Relaxed crystal structures

CaFeO(PO4) (C2/c), relaxed in r2SCAN:
{"group": "C2/c", "cell": {"a": 6.588, "b": 8.78, "c": 6.797, "beta": 112.11}, "sites": [["Ca", "4e", 0, 0.171, 0.25], ["Fe", "4b", 0.5, 0, 0.5], ["P", "4e", 0, 0.1759, 0.75], ["O", "4e", 0.5, 0.0744, 0.75], ["O", "8f", 0.167, 0.0705, 0.9144], ["O", "8f", 0.3914, 0.2236, 0.3701]]}

CaAlRuO5 (C2/c), relaxed in r2SCAN:
{"group": "C2/c", "cell": {"a": 6.624, "b": 8.865, "c": 7.156, "beta": 114.64}, "sites": [["Ca", "4e", 0, 0.1656, 0.25], ["Ru", "4b", 0.5, 0, 0.5], ["Al", "4e", 0, 0.188, 0.75], ["O", "4e", 0.5, 0.0699, 0.75], ["O", "8f", 0.1927, 0.0609, 0.9194], ["O", "8f", 0.3927, 0.2026, 0.392]]}

CaFeO(BO3) (Ama2), relaxed in r2SCAN:
{"group": "Ama2", "cell": {"a": 7.336, "b": 5.061, "c": 8.44}, "sites": [["Ca", "4a", 0, 0, 0], ["Fe", "4b", 0.25, 0.0028, 0.3275], ["B", "4b", 0.25, 0.4959, 0.1602], ["O", "4a", 0, 0, 0.3059], ["O", "4b", 0.25, 0.2592, 0.6236], ["O", "4b", 0.25, 0.3131, 0.0386], ["O", "4b", 0.25, 0.4105, 0.3138]]}
